Relaxed structures: R-3m RbNdO2(10-14) on F-43m GaAs(111)B

4 cells of RbNdO2(10-14) on 8 of GaAs(111)B, with [20-2-1] along [10-1]; the film is strained by +3.1% and −4.8% in the plane and +0.6% along its normal. The learned potential PET-MAD placed the film on the substrate, for up to three pairs of terminations. DFT then relaxed up to 6 Å on each side of the interface, with the rest of the substrate held and the rest of the film rigid, and the same atoms of each slab alone.

The interface (56 As, 56 Ga, 28 Nd, 56 O and 28 Rb atoms), relaxed in r2SCAN+rVV10:
224
Lattice="7.9899 0 0 0 13.8389 0 0 0 53.76" pbc="T T F"
Ga 2.153 5.671 7.046
Ga 6.148 12.59 7.046
As 7.987 0.291 7.134
Ga 3.992 2.481 7.05
As 1.741 3.31 7.131
As 6.244 3.308 7.133
Ga 5.836 5.673 7.051
As 3.992 7.21 7.134
Ga 7.987 9.4 7.05
As 2.249 10.227 7.133
As 5.736 10.229 7.131
Ga 1.841 12.592 7.051
As 0 6.915 7.194
As 3.995 13.834 7.194
Ga 0.002 0.004 9.615
Ga 1.993 3.455 9.613
Ga 5.999 3.454 9.615
Ga 3.997 6.924 9.615
Ga 2.004 10.374 9.615
Ga 5.988 10.374 9.613
Ga 3.998 -0.001 9.69
Ga 0.003 6.918 9.69
As 1.993 1.155 10.48
As 6.001 1.155 10.481
As 0.002 4.604 10.48
As 3.996 4.611 10.47
As 2.006 8.074 10.481
As 5.988 8.075 10.48
As 0.001 11.53 10.47
As 3.997 11.524 10.48
Ga 1.998 1.153 12.917
Ga 5.992 1.153 12.917
Ga 0 4.613 12.917
Ga 3.995 4.613 12.917
Ga 1.998 8.073 12.917
Ga 5.992 8.073 12.917
Ga 0 11.532 12.917
Ga 3.995 11.532 12.917
As 0 2.307 13.732
As 3.995 2.307 13.732
As 1.998 5.766 13.732
As 5.992 5.766 13.732
As 0 9.226 13.732
As 3.995 9.226 13.732
As 1.998 12.686 13.732
As 5.992 12.686 13.732
Ga 0 2.307 16.178
Ga 3.995 2.307 16.178
Ga 1.998 5.766 16.178
Ga 5.992 5.766 16.178
Ga 0 9.226 16.178
Ga 3.995 9.226 16.178
Ga 1.998 12.686 16.178
Ga 5.992 12.686 16.178
As 0 0 16.994
As 3.995 0 16.994
As 1.998 3.46 16.994
As 5.992 3.46 16.994
As 0 6.919 16.994
As 3.995 6.919 16.994
As 1.998 10.379 16.994
As 5.992 10.379 16.994
Ga 0 0 19.44
Ga 3.995 0 19.44
Ga 1.998 3.46 19.44
Ga 5.992 3.46 19.44
Ga 0 6.919 19.44
Ga 3.995 6.919 19.44
Ga 1.998 10.379 19.44
Ga 5.992 10.379 19.44
As 1.998 1.153 20.256
As 5.992 1.153 20.256
As 0 4.613 20.256
As 3.995 4.613 20.256
As 1.998 8.073 20.256
As 5.992 8.073 20.256
As 0 11.532 20.256
As 3.995 11.532 20.256
Ga 1.998 1.153 22.702
Ga 5.992 1.153 22.702
Ga 0 4.613 22.702
Ga 3.995 4.613 22.702
Ga 1.998 8.073 22.702
Ga 5.992 8.073 22.702
Ga 0 11.532 22.702
Ga 3.995 11.532 22.702
As 7.985 2.286 23.517
As 2.012 5.774 23.462
As 5.983 5.765 23.46
As 7.985 9.206 23.517
As 2.012 12.693 23.462
As 5.983 12.685 23.46
As 3.989 2.326 23.627
As 3.989 9.245 23.627
Ga 2.091 5.849 25.875
Ga 5.938 5.812 25.87
Ga 5.938 12.732 25.87
Ga 2.091 12.768 25.875
Ga 7.946 2.346 25.957
Ga 7.946 9.265 25.957
Ga 3.98 2.205 26.152
Ga 3.98 9.125 26.152
As 1.884 3.578 26.849
As 0.01 6.856 26.764
As 1.884 10.497 26.849
As 0.01 13.775 26.764
As 6.031 3.539 26.919
As 6.031 10.458 26.919
As 4.043 6.862 27.034
As 4.043 13.782 27.034
Ga 7.963 4.741 28.134
Ga 7.963 11.66 28.134
O 7.729 4.841 29.938
Rb 2.159 6.648 29.936
O 7.729 11.76 29.938
Rb 2.159 13.568 29.936
Rb 2.172 3.042 30.217
Rb 2.171 9.962 30.217
Nd 5.978 6.649 30.288
Nd 5.978 13.569 30.288
O 7.55 1.395 30.365
Nd 6.017 3.09 30.363
O 7.55 8.315 30.365
Nd 6.017 10.009 30.363
O 4.439 1.419 30.585
O 4.439 4.854 30.601
O 4.439 8.338 30.585
O 4.439 11.774 30.601
O 5.906 6.582 32.617
O 5.906 13.502 32.617
O 5.913 3.147 32.688
O 5.913 10.066 32.688
Rb 0.331 4.874 32.862
Nd 4.258 4.868 32.932
Rb 0.332 11.793 32.862
Nd 4.258 11.787 32.932
Rb 0.275 1.383 32.968
Nd 4.264 1.398 32.972
Rb 0.275 8.303 32.968
Nd 4.264 8.317 32.972
O 2.647 3.127 33.196
O 2.644 6.602 33.203
O 2.647 10.047 33.196
O 2.644 13.522 33.203
O 4.177 1.443 35.357
O 4.177 4.903 35.357
O 4.177 8.363 35.357
O 4.177 11.822 35.357
Nd 2.506 3.111 35.611
Rb 6.498 3.106 35.613
Nd 2.506 6.571 35.611
Rb 6.498 6.566 35.613
Nd 2.506 10.031 35.611
Rb 6.498 10.026 35.613
Nd 2.506 13.49 35.611
Rb 6.498 13.486 35.613
O 0.83 1.316 35.866
O 0.83 4.776 35.866
O 0.83 8.236 35.866
O 0.83 11.695 35.866
O 2.422 3.173 38.018
O 2.422 6.633 38.018
O 2.422 10.093 38.018
O 2.422 13.552 38.018
Nd 0.751 1.381 38.272
Rb 4.743 1.377 38.274
Nd 0.751 4.841 38.272
Rb 4.743 4.836 38.274
Nd 0.751 8.301 38.272
Rb 4.743 8.296 38.274
Nd 0.751 11.761 38.272
Rb 4.743 11.756 38.274
O 7.065 3.046 38.527
O 7.065 6.506 38.527
O 7.065 9.966 38.527
O 7.065 13.425 38.527
O 0.667 1.443 40.679
O 0.667 4.903 40.679
O 0.667 8.363 40.679
O 0.667 11.822 40.679
Rb 2.988 3.106 40.935
Nd 6.986 3.111 40.933
Rb 2.988 6.566 40.935
Nd 6.986 6.571 40.933
Rb 2.988 10.026 40.935
Nd 6.986 10.031 40.933
Rb 2.988 13.486 40.935
Nd 6.986 13.49 40.933
O 5.309 1.316 41.188
O 5.309 4.776 41.188
O 5.309 8.236 41.188
O 5.309 11.695 41.188
O 6.826 3.088 43.406
O 6.826 6.548 43.406
O 6.826 10.008 43.406
O 6.826 13.468 43.406
Rb 1.138 1.354 43.637
Rb 1.138 4.814 43.637
Rb 1.138 8.274 43.637
Rb 1.138 11.734 43.637
Nd 5.19 1.357 43.696
Nd 5.19 4.817 43.696
Nd 5.19 8.277 43.696
Nd 5.19 11.736 43.696
O 3.497 3.082 43.919
O 3.497 6.541 43.919
O 3.497 10.001 43.919
O 3.497 13.461 43.919
O 4.955 1.356 46.091
O 4.955 4.816 46.091
O 4.955 8.276 46.091
O 4.955 11.735 46.091
Nd 3.235 3.083 46.286
Nd 3.235 6.543 46.286
Nd 3.235 10.002 46.286
Nd 3.235 13.462 46.286
O 1.689 1.355 46.392
O 1.689 4.814 46.392
O 1.689 8.274 46.392
O 1.689 11.734 46.392
Rb 7.322 3.083 46.606
Rb 7.322 6.542 46.606
Rb 7.322 10.002 46.606
Rb 7.322 13.462 46.606

The strained slab of R-3m RbNdO2(10-14) alone (28 Nd, 56 O and 28 Rb atoms), relaxed in r2SCAN+rVV10:
112
Lattice="7.9899 0 0 0 13.8389 0 0 0 30.24" pbc="T T F"
Rb 2.003 3.135 6.933
Rb 2.005 6.593 6.926
Rb 2.003 10.054 6.933
Rb 2.005 13.513 6.926
O 7.588 1.403 7.113
O 7.588 4.863 7.113
O 7.588 8.323 7.113
O 7.589 11.782 7.113
Nd 6.061 3.133 7.289
Nd 6.062 6.593 7.29
Nd 6.062 10.053 7.289
Nd 6.062 13.512 7.29
O 4.377 1.404 7.402
O 4.377 4.864 7.402
O 4.377 8.324 7.402
O 4.377 11.784 7.402
O 5.825 3.133 9.564
O 5.825 6.593 9.565
O 5.825 10.053 9.564
O 5.825 13.512 9.565
Rb 0.228 1.401 9.832
Nd 4.151 1.402 9.776
Rb 0.226 4.861 9.833
Nd 4.15 4.862 9.776
Rb 0.228 8.32 9.832
Nd 4.151 8.322 9.776
Rb 0.226 11.78 9.833
Nd 4.15 11.781 9.776
O 2.548 3.133 10.036
O 2.549 6.593 10.037
O 2.548 10.053 10.036
O 2.549 13.512 10.037
O 4.077 1.439 12.206
O 4.077 4.899 12.206
O 4.077 8.358 12.206
O 4.077 11.818 12.206
Nd 2.407 3.107 12.46
Rb 6.398 3.102 12.462
Nd 2.407 6.567 12.46
Rb 6.398 6.562 12.462
Nd 2.407 10.026 12.46
Rb 6.398 10.021 12.462
Nd 2.407 13.486 12.46
Rb 6.398 13.481 12.462
O 0.73 1.312 12.715
O 0.73 4.772 12.715
O 0.73 8.231 12.715
O 0.73 11.691 12.715
O 2.322 3.169 14.867
O 2.322 6.628 14.867
O 2.322 10.088 14.867
O 2.322 13.548 14.867
Nd 0.651 1.377 15.121
Rb 4.643 1.372 15.123
Nd 0.651 4.837 15.121
Rb 4.643 4.832 15.123
Nd 0.651 8.296 15.121
Rb 4.643 8.292 15.123
Nd 0.651 11.756 15.121
Rb 4.643 11.751 15.123
O 6.965 3.042 15.376
O 6.965 6.502 15.376
O 6.965 9.961 15.376
O 6.965 13.421 15.376
O 0.567 1.439 17.528
O 0.567 4.899 17.528
O 0.567 8.358 17.528
O 0.567 11.818 17.528
Rb 2.888 3.102 17.784
Nd 6.886 3.107 17.782
Rb 2.888 6.562 17.784
Nd 6.886 6.567 17.782
Rb 2.888 10.021 17.784
Nd 6.886 10.026 17.782
Rb 2.888 13.481 17.784
Nd 6.886 13.486 17.782
O 5.209 1.312 18.037
O 5.209 4.772 18.037
O 5.209 8.231 18.037
O 5.209 11.691 18.037
O 6.726 3.084 20.254
O 6.726 6.544 20.254
O 6.726 10.004 20.254
O 6.726 13.463 20.254
Rb 1.038 1.35 20.486
Nd 5.09 1.353 20.545
Rb 1.038 4.81 20.486
Nd 5.09 4.812 20.545
Rb 1.038 8.27 20.486
Nd 5.09 8.272 20.545
Rb 1.038 11.729 20.486
Nd 5.09 11.732 20.545
O 3.397 3.077 20.768
O 3.397 6.537 20.768
O 3.397 9.997 20.768
O 3.397 13.457 20.768
O 4.855 1.352 22.94
O 4.855 4.811 22.94
O 4.855 8.271 22.94
O 4.855 11.731 22.94
Nd 3.135 3.079 23.135
Nd 3.135 6.538 23.135
Nd 3.135 9.998 23.135
Nd 3.135 13.458 23.135
O 1.589 1.35 23.241
O 1.589 4.81 23.241
O 1.589 8.27 23.241
O 1.589 11.729 23.241
Rb 7.222 3.078 23.455
Rb 7.222 6.538 23.455
Rb 7.222 9.998 23.455
Rb 7.222 13.457 23.455

The interface (56 As, 56 Ga, 28 Nd, 56 O and 28 Rb atoms), relaxed in r2SCAN+rVV10:
224
Lattice="7.9899 0 0 0 13.8389 0 0 0 56" pbc="T T F"
As 5.987 5.761 6.881
As 1.992 12.681 6.881
Ga 5.987 3.704 8.439
Ga 4.208 6.794 8.447
Ga 7.767 6.79 8.45
Ga 1.992 10.624 8.439
Ga 0.213 13.713 8.447
Ga 3.772 13.71 8.45
As 5.984 1.148 8.968
As 1.989 8.068 8.968
Ga 1.994 3.463 9.323
Ga 5.989 10.382 9.323
As 1.994 1.129 9.587
As 4.017 4.624 9.591
As 7.96 4.619 9.588
As 5.988 8.049 9.587
As 0.022 11.543 9.591
As 3.965 11.538 9.588
Ga 5.992 1.155 11.685
Ga 1.997 8.075 11.685
Ga 1.997 1.166 12.009
Ga 0.011 4.606 12.009
Ga 3.985 4.607 12.012
Ga 5.992 8.085 12.009
Ga 4.006 11.526 12.009
Ga 7.98 11.526 12.012
As 0 2.307 12.743
As 3.995 2.307 12.743
As 1.998 5.766 12.743
As 5.992 5.766 12.743
As 0 9.226 12.743
As 3.995 9.226 12.743
As 1.998 12.686 12.743
As 5.992 12.686 12.743
Ga 0 2.307 15.189
Ga 3.995 2.307 15.189
Ga 1.998 5.766 15.189
Ga 5.992 5.766 15.189
Ga 0 9.226 15.189
Ga 3.995 9.226 15.189
Ga 1.998 12.686 15.189
Ga 5.992 12.686 15.189
As 0 0 16.005
As 3.995 0 16.005
As 1.998 3.46 16.005
As 5.992 3.46 16.005
As 0 6.919 16.005
As 3.995 6.919 16.005
As 1.998 10.379 16.005
As 5.992 10.379 16.005
Ga 0 0 18.451
Ga 3.995 0 18.451
Ga 1.998 3.46 18.451
Ga 5.992 3.46 18.451
Ga 0 6.919 18.451
Ga 3.995 6.919 18.451
Ga 1.998 10.379 18.451
Ga 5.992 10.379 18.451
As 1.998 1.153 19.267
As 5.992 1.153 19.267
As 0 4.613 19.267
As 3.995 4.613 19.267
As 1.998 8.073 19.267
As 5.992 8.073 19.267
As 0 11.532 19.267
As 3.995 11.532 19.267
Ga 1.998 1.153 21.713
Ga 5.992 1.153 21.713
Ga 0 4.613 21.713
Ga 3.995 4.613 21.713
Ga 1.998 8.073 21.713
Ga 5.992 8.073 21.713
Ga 0 11.532 21.713
Ga 3.995 11.532 21.713
As 0 2.307 22.529
As 3.995 2.307 22.529
As 1.998 5.766 22.529
As 5.992 5.766 22.529
As 0 9.226 22.529
As 3.995 9.226 22.529
As 1.998 12.686 22.529
As 5.992 12.686 22.529
Ga 3.999 2.312 24.992
Ga 7.988 2.287 24.983
Ga 2.009 5.794 24.977
Ga 5.986 5.78 24.98
Ga 3.997 9.213 24.981
Ga 7.983 9.231 24.994
Ga 1.977 12.711 24.978
Ga 6.003 12.698 24.979
As 7.981 0.001 25.788
As 1.975 3.488 25.787
As 6.019 3.477 25.815
As 4.002 6.922 25.769
As 7.988 6.903 25.829
As 2.018 10.407 25.788
As 5.965 10.398 25.82
As 3.993 13.819 25.809
Ga 7.966 0.003 28.223
Ga 3.99 0.502 28.203
Ga 2.457 3.244 28.161
Ga 5.569 3.221 28.208
Ga 4.013 6.932 28.196
Ga 7.984 7.409 28.237
Ga 6.435 10.138 28.21
Ga 1.511 10.157 28.158
As 1.912 1.164 29.229
As 2.087 8.082 29.223
As 6.048 1.128 29.306
As 4.014 4.704 29.295
As 5.913 8.052 29.306
As 7.973 11.616 29.332
Rb 2.034 3.797 32.263
Rb 2.109 10.713 32.269
Rb 2.06 7.265 32.545
Rb 2.063 0.35 32.552
O 7.614 2.158 32.628
O 7.612 5.578 32.553
O 7.652 12.547 32.619
Nd 6.09 0.423 32.712
Nd 6.05 3.869 32.702
Nd 6.113 7.341 32.711
O 7.669 9.054 32.675
Nd 6.15 10.786 32.744
O 4.417 2.134 32.904
O 4.436 5.622 32.903
O 4.467 9.074 32.894
O 4.463 12.499 32.874
O 5.888 0.411 35.027
O 5.889 3.873 35.005
O 5.9 7.327 35.031
O 5.912 10.795 35.033
Nd 4.235 2.143 35.269
Rb 0.287 2.151 35.306
Rb 0.297 5.586 35.281
Nd 4.243 5.601 35.269
Rb 0.304 9.063 35.338
Nd 4.249 9.061 35.266
Rb 0.302 12.516 35.316
Nd 4.245 12.515 35.265
O 2.637 0.404 35.533
O 2.631 3.872 35.54
O 2.639 7.333 35.533
O 2.642 10.788 35.536
O 4.178 2.103 37.693
O 4.178 5.563 37.693
O 4.178 9.022 37.693
O 4.178 12.482 37.693
Nd 2.507 0.435 37.946
Rb 6.498 0.44 37.949
Nd 2.507 3.895 37.946
Rb 6.498 3.9 37.949
Nd 2.507 7.354 37.946
Rb 6.498 7.359 37.949
Nd 2.507 10.814 37.946
Rb 6.498 10.819 37.949
O 0.83 2.23 38.201
O 0.83 5.689 38.201
O 0.83 9.149 38.201
O 0.83 12.609 38.201
O 2.422 0.373 40.353
O 2.422 3.833 40.353
O 2.422 7.292 40.353
O 2.422 10.752 40.353
Nd 0.751 2.165 40.607
Rb 4.743 2.17 40.61
Nd 0.751 5.625 40.607
Rb 4.743 5.629 40.61
Nd 0.751 9.084 40.607
Rb 4.743 9.089 40.61
Nd 0.751 12.544 40.607
Rb 4.743 12.549 40.61
O 7.065 0.5 40.862
O 7.065 3.96 40.862
O 7.065 7.419 40.862
O 7.065 10.879 40.862
O 0.667 2.103 43.014
O 0.667 5.563 43.014
O 0.667 9.022 43.014
O 0.667 12.482 43.014
Rb 2.988 0.44 43.271
Nd 6.986 0.435 43.268
Rb 2.988 3.9 43.271
Nd 6.986 3.895 43.268
Rb 2.988 7.359 43.271
Nd 6.986 7.354 43.268
Rb 2.988 10.819 43.271
Nd 6.986 10.814 43.268
O 5.309 2.23 43.523
O 5.309 5.689 43.523
O 5.309 9.149 43.523
O 5.309 12.609 43.523
O 6.826 0.458 45.741
O 6.826 3.917 45.741
O 6.826 7.377 45.741
O 6.826 10.837 45.741
Rb 1.138 2.192 45.972
Nd 5.19 2.189 46.031
Nd 5.19 5.649 46.031
Rb 1.138 5.652 45.972
Rb 1.138 9.111 45.972
Nd 5.19 9.108 46.031
Rb 1.138 12.571 45.972
Nd 5.19 12.568 46.031
O 3.497 0.464 46.255
O 3.497 3.924 46.255
O 3.497 7.384 46.255
O 3.497 10.844 46.255
O 4.955 2.19 48.426
O 4.955 5.65 48.426
O 4.955 9.11 48.426
O 4.955 12.569 48.426
Nd 3.235 0.463 48.621
Nd 3.235 3.923 48.621
Nd 3.235 7.383 48.621
Nd 3.235 10.842 48.621
O 1.689 2.191 48.727
O 1.689 5.651 48.727
O 1.689 9.111 48.727
O 1.689 12.571 48.727
Rb 7.322 0.463 48.941
Rb 7.322 3.923 48.941
Rb 7.322 7.383 48.941
Rb 7.322 10.843 48.941
